Relaxed structures: P-3m1 Ag2F(01-11) on Fm-3m HfO2(111)

4 cells of Ag2F(01-11) on 7 of HfO2(111), with [2-1-10] along [1-21]; the film is strained by +3.9% and −0.5% in the plane and −1.2% along its normal. The learned potential PET-MAD placed the film on the substrate, for up to three pairs of terminations. DFT then relaxed up to 6 Å on each side of the interface, with the rest of the substrate held and the rest of the film rigid, and the same atoms of each slab alone.

The strained slab of P-3m1 Ag2F(01-11) alone (40 Ag and 20 F atoms), relaxed in r2SCAN+rVV10:
60
Lattice="0 6.1702 0 -12.4683 -3.0851 0 0 0 23.04" pbc="T T F"
F -11.868 -0.897 6.777
F -5.636 0.64 6.776
F -11.858 2.188 6.777
F -5.623 3.724 6.779
Ag -9.925 -2.44 6.879
Ag -3.691 -0.898 6.88
Ag -9.925 0.64 6.881
Ag -3.689 2.178 6.881
Ag -7.532 -0.901 6.986
Ag -1.297 0.642 6.986
Ag -7.533 2.191 6.987
Ag -1.299 3.734 6.988
Ag -10.871 -0.905 9.147
Ag -4.637 0.636 9.148
Ag -10.87 2.18 9.146
Ag -4.635 3.719 9.146
F -6.536 -0.9 9.248
F -0.303 0.645 9.249
F -6.538 2.185 9.248
F -0.303 3.731 9.248
Ag -8.499 0.65 9.272
Ag -2.264 2.193 9.271
Ag -8.5 3.736 9.271
Ag -2.266 5.279 9.272
Ag -11.876 -2.481 11.468
Ag -5.642 -0.938 11.468
Ag -11.876 0.604 11.468
F -7.574 0.648 11.531
Ag -5.642 2.147 11.468
F -1.339 2.19 11.531
F -7.574 3.733 11.531
F -1.339 5.275 11.531
Ag -9.501 -0.854 11.59
Ag -3.267 0.689 11.59
Ag -9.501 2.232 11.59
Ag -3.267 3.774 11.59
F -8.645 -0.882 13.816
Ag -6.673 0.644 13.778
F -2.411 0.661 13.816
F -8.645 2.203 13.816
Ag -0.439 2.187 13.778
Ag -6.673 3.729 13.778
F -2.411 3.746 13.816
Ag -0.439 5.272 13.778
Ag -10.527 -2.431 13.911
Ag -4.293 -0.888 13.911
Ag -10.527 0.654 13.911
Ag -4.293 2.197 13.911
Ag -7.636 -0.891 16.079
Ag -1.402 0.651 16.079
Ag -7.636 2.194 16.079
Ag -1.402 3.736 16.079
Ag -11.471 -0.89 16.183
Ag -5.237 0.653 16.183
Ag -11.471 2.195 16.183
Ag -5.237 3.738 16.183
F -9.549 0.667 16.319
F -3.315 2.21 16.319
F -9.549 3.752 16.319
F -3.315 5.295 16.319
